Monoclinic Sr2Ca2SiGe3N4 from first principles

Sr2Ca2SiGe3N4 was modelled from CaGeN (P4/nmm; itself a constructed crystal) by making a 2 + 2 superlattice of Ca and Sr (100) planes (on the ordered crystal's own axes), then replacing 25% of the Ge by Si in an ordered pattern.

We optimised the atoms and lattice with plane-wave PBEsol in our DFT code, keeping the symmetry. For comparison we relaxed it with the machine-learned potential PET-OMat-S, r2SCAN (VASP) and N12 (VASP).

Computing times, on virtual CPUs of a shared AMD EPYC server
Method | k-points | One run
PBEsol (our DFT code) | 8×4×4 | 62 s on 1 CPU
N12 (VASP) | 8×4×4 | not given
r2SCAN (VASP) | 8×4×4 | not given
HSE06 (our DFT code) | 8×4×4 | 1.8 min on 4 CPUs
HSEsol (our DFT code) | 8×4×4 | 2 min on 4 CPUs
PET-OMat-S | n/a | under 1 s on 1 CPU
One run is the wall time to compute the 12-atom cell from scratch, at fixed geometry with those k-points, plus any analysis of its bands, orbitals and charges, which differs between methods.

N12 is a nonseparable gradient functional of the Minnesota family, fitted to molecules and solids. The density of states is a broadened average over interpolated bands, and can be 20% or more from the value at the Fermi level itself.

The crystal is monoclinic (Pm). Its primitive cell in POSCAR format:
Sr2Ca2SiGe3N4
1.0
3.6886 0 0
0 7.246 0.003
0 0.003 7.4118
N Sr Ca Si Ge
4 2 2 1 3
Direct
0 0.1928 0.2365
0 0.1736 0.7625
0.5 0.8237 0.9901
0.5 0.8212 0.5108
0 0.8386 0.2481
0.5 0.1621 0.5039
0 0.8399 0.7533
0.5 0.1548 0.9944
0 0.4275 0.2417
0 0.4282 0.757
0.5 0.5686 0.0054
0.5 0.5689 0.4964

Method | Formation energy (eV/atom) | Volume per atom (Å³) | Bulk modulus (GPa) | Density of states within 0.4 eV of E_F (states/eV per atom)
PBEsol | −0.732 | 16.51 | n/a | 0.19
PET-OMat-S | −0.677 | 17.23 | 72 | n/a
r2SCAN | −0.773 | 16.99 | n/a | 0.18
N12 | −0.531 | 16.30 | n/a | 0.19

It has no band gap in PBEsol, and the states at the Fermi level are mainly Ge p and N p. It has none in HSE06 or HSEsol either.

At 0 K, PET-OMat-S finds no imaginary vibration in a supercell of 24 atoms.